Relaxed surfaces of Ba4InTaO8 (Cmmm)

Miller indices refer to the conventional cell with roughly a = 6.0 Å, b = 13.4 Å, c = 6.0 Å. A slab's termination, or an adsorbate's site, needn't be the most stable one. Unless it was free, the lattice is the bulk crystal's, which may come from another functional.

A (010) slab (8 Ba, 2 In, 16 O and 2 Ta atoms), relaxed in r2SCAN:
28
Lattice="5.8849 0 0 0 5.8995 0 0 0 26.7779" pbc="T T F"
O 0 0 7.916
Ba 2.942 0 8.112
Ba 0 2.95 8.105
O 2.942 2.95 8.057
In 0 0 10.04
O 1.539 1.551 10.04
O 4.346 1.551 10.04
Ta 2.942 2.95 10.03
O 1.539 4.348 10.04
O 4.346 4.348 10.04
Ba 2.942 0 12.018
Ba 0 2.95 12.006
O 2.942 2.95 12.079
O 0 0 12.193
O 2.942 0 14.585
O 0 2.95 14.699
Ba 0 0 14.76
Ba 2.942 2.95 14.772
In 2.942 0 16.738
O 1.403 1.551 16.738
O 4.482 1.551 16.738
Ta 0 2.95 16.748
O 1.403 4.348 16.738
O 4.482 4.348 16.738
Ba 0 0 18.666
O 0 2.95 18.721
Ba 2.942 2.95 18.673
O 2.942 0 18.862
